Relaxed structures: P42/mnm CoGa3(111) on F-43m BN(111)B

1 cell of CoGa3(111) on 12 of BN(111)B, with [01-1] along [1-21]; the film is strained by +1.5% and −0.6% in the plane and −0.1% along its normal. The learned potential PET-MAD placed the film on the substrate, for up to three pairs of terminations. DFT then relaxed up to 6 Å on each side of the interface, with the rest of the substrate held and the rest of the film rigid, and the same atoms of each slab alone.

The strained slab of P42/mnm CoGa3(111) alone (16 Co and 48 Ga atoms), relaxed in r2SCAN+rVV10:
64
Lattice="0 8.8441 0 -7.6592 -4.422 0 0 0 26.88" pbc="T T F"
Ga -5.018 4.38 6.699
Ga -6.248 2.212 6.839
Ga -2.524 4.348 6.851
Ga -0.15 4.796 7.207
Ga -0.671 8.307 7.946
Ga -2.938 6.998 7.961
Co -2.773 0.488 8.164
Ga -5.048 -0.083 8.34
Ga -1.135 2.16 8.353
Ga -3.932 2.498 8.53
Co -6.152 3.658 8.806
Co -3.836 4.998 8.808
Ga -6.005 -2.78 8.855
Co -7.157 -0.773 9.271
Ga -6.934 1.632 9.694
Ga -1.688 4.674 9.694
Ga -2.634 0.237 10.393
Ga -7.51 4.337 10.56
Ga -3.751 6.522 10.554
Ga -4.724 3.858 10.725
Ga -5.713 -0.541 11.302
Ga -0.387 2.517 11.318
Co -0.236 4.925 11.647
Ga -1.386 6.93 12.095
Co -3.578 -0.864 12.357
Co -1.211 0.512 12.351
Ga -6.224 2.034 12.352
Ga -2.392 4.241 12.353
Ga -3.407 1.556 12.571
Co -4.54 3.54 13.03
Ga -6.725 4.622 13.277
Ga -4.431 5.97 13.258
Ga -0.055 4.596 13.977
Ga -4.92 -0.225 14.15
Ga -1.089 1.989 14.148
Ga -2.128 -0.614 14.317
Ga -5.418 2.429 15.031
Ga -3.12 3.771 15.019
Co -5.299 4.859 15.264
Ga -6.444 -2.003 15.68
Co -6.256 0.408 15.917
Co -0.967 3.457 15.92
Ga -7.438 4.14 15.995
Ga -3.605 6.359 15.984
Ga -0.782 5.884 16.204
Co -1.929 -0.978 16.631
Ga -4.125 0.071 16.962
Ga -1.747 1.449 16.957
Ga -5.123 4.56 17.542
Ga -6.115 1.891 17.699
Ga -2.312 4.083 17.704
Ga -7.172 -0.735 17.888
Ga -2.872 6.792 18.792
Ga -0.525 8.145 18.798
Co -2.701 0.359 18.874
Co -5.957 3.4 19.392
Co -3.705 4.7 19.394
Ga -3.835 2.322 19.54
Ga -4.754 -0.413 19.834
Ga -1.005 1.752 19.832
Ga -5.841 -3.046 19.973
Co -7.05 -0.954 20.123
Ga -6.805 1.409 20.284
Ga -1.562 4.429 20.3
